Relaxed crystal structures

TcClF3 (I4mm), relaxed in r2SCAN+rVV10:
{"group": "I4mm", "cell": {"a": 3.965, "c": 11.182}, "sites": [["Tc", "2a", 0, 0, 0], ["Cl", "2a", 0, 0, 0.201], ["F", "2a", 0, 0, 0.8322], ["F", "4b", 0, 0.5, 0.4921]]}

TcClF3 (Pc), relaxed in r2SCAN+rVV10:
{"group": "Pc", "cell": {"a": 6.257, "b": 5.329, "c": 5.484, "beta": 114}, "sites": [["Tc", "2a", 0.014, 0.2504, 0.006], ["Cl", "2a", 0.3993, 0.3251, 0.2103], ["F", "2a", 0.6943, 0.1707, 0.839], ["F", "2a", 0.9459, 0.4395, 0.2812], ["F", "2a", 0.0592, 0.9333, 0.2142]]}

TcClF3 (P63/m), relaxed in r2SCAN+rVV10:
{"group": "P6_3/m", "cell": {"a": 12.158, "c": 3.958}, "sites": [["Tc", "6h", 0.5363, 0.7002, 0.25], ["Cl", "6h", 0.7262, 0.8738, 0.25], ["F", "6h", 0.5975, 0.588, 0.25], ["F", "6h", 0.4509, 0.8059, 0.25], ["F", "6h", 0.5217, 0.6939, 0.75]]}

TcClF3 (P42/mnm), relaxed in r2SCAN+rVV10:
{"group": "P4_2/mnm", "cell": {"a": 9.444, "c": 3.972}, "sites": [["Tc", "4f", 0.1346, 0.1346, 0], ["Cl", "4g", 0.1208, 0.8792, 0], ["F", "8i", 0.3309, 0.1259, 0], ["F", "4g", 0.1336, 0.1336, 0.5]]}

TcClF3 (P21), relaxed in r2SCAN+rVV10:
{"group": "P2_1", "cell": {"a": 4.925, "b": 4.852, "c": 7.019, "beta": 94.92}, "sites": [["Tc", "2a", 0.7672, 0, 0.113], ["Cl", "2a", 0.6004, 0.227, 0.3502], ["F", "2a", 0.9789, 0.7713, 0.2749], ["F", "2a", 0.4583, 0.735, 0.0869], ["F", "2a", 0.0684, 0.2658, 0.099]]}

TcClF3 (Cmm2), relaxed in r2SCAN+rVV10:
{"group": "Cmm2", "cell": {"a": 6.951, "b": 7.006, "c": 6.477}, "sites": [["Tc", "2a", 0, 0, 0], ["Tc", "2b", 0, 0.5, 0.2416], ["Cl", "4d", 0.228, 0, 0.7611], ["F", "4d", 0.2155, 0, 0.2282], ["F", "4e", 0, 0.2818, 0.0299], ["F", "4e", 0, 0.3064, 0.4341]]}

TcClF3 (P-1), relaxed in r2SCAN+rVV10:
{"group": "P-1", "cell": {"a": 4.924, "b": 7.027, "c": 5.43, "alpha": 82.97, "beta": 82.56, "gamma": 107.4}, "sites": [["Tc", "2i", -0.0052, 0.1237, 0.7306], ["Cl", "2i", 0.2551, 0.4171, 0.8117], ["F", "2i", 0.2277, 0.9672, 0.9183], ["F", "2i", 0.795, 0.8481, 0.6164], ["F", "2i", 0.7248, 0.2184, 0.5957]]}

TcClF3 (P-421m), relaxed in r2SCAN+rVV10:
{"group": "P-42_1m", "cell": {"a": 4.927, "c": 12.784}, "sites": [["Tc", "2c", 0, 0.5, 0.1536], ["Tc", "2c", 0, 0.5, 0.7228], ["Cl", "4e", 0.2275, 0.7275, 0.6004], ["F", "4e", 0.1969, 0.6969, 0.0582], ["F", "4e", 0.2158, 0.7158, 0.8365], ["F", "4e", 0.2173, 0.7173, 0.2629]]}

TcClF3 (P21/c), relaxed in r2SCAN+rVV10:
{"group": "P2_1/c", "cell": {"a": 9.083, "b": 5.039, "c": 7.451, "beta": 97.72}, "sites": [["Tc", "4e", 0.1581, 0.2491, 0.302], ["Cl", "4e", 0.3797, 0.0724, 0.293], ["F", "4e", 0.1438, 0.1084, 0.55], ["F", "4e", 0.9517, 0.4206, 0.3017], ["F", "4e", 0.2334, 0.5652, 0.4012]]}

TcClF3 (Imm2), relaxed in r2SCAN+rVV10:
{"group": "Imm2", "cell": {"a": 6.769, "b": 6.874, "c": 6.579}, "sites": [["Tc", "2a", 0, 0, 0], ["Tc", "2b", 0, 0.5, 0.2392], ["Cl", "4c", 0.2414, 0, 0.2246], ["F", "4c", 0.2066, 0, 0.7549], ["F", "4d", 0, 0.2915, 0.0105], ["F", "4d", 0, 0.3023, 0.4275]]}

TcClF3 (P21/c), relaxed in r2SCAN+rVV10:
{"group": "P2_1/c", "cell": {"a": 6.108, "b": 10.514, "c": 5.531, "beta": 114.35}, "sites": [["Tc", "4e", 0.1656, 0.1276, 0.49], ["Cl", "4e", 0.2511, 0.5615, 0.2345], ["F", "4e", 0.0726, 0.2145, 0.7661], ["F", "4e", 0.2369, 0.0528, 0.2282], ["F", "4e", 0.4755, 0.1893, 0.6737]]}

TcClF3 (P-1), relaxed in r2SCAN+rVV10:
{"group": "P-1", "cell": {"a": 5.089, "b": 6.003, "c": 5.653, "alpha": 89.59, "beta": 80.39, "gamma": 73.36}, "sites": [["Tc", "2i", -0.0009, 0.1467, 0.7395], ["Cl", "2i", 0.2849, 0.7902, 0.8835], ["F", "2i", 0.7821, 0.9521, 0.595], ["F", "2i", 0.2352, 0.3031, 0.8268], ["F", "2i", 0.7769, 0.4075, 0.6175]]}
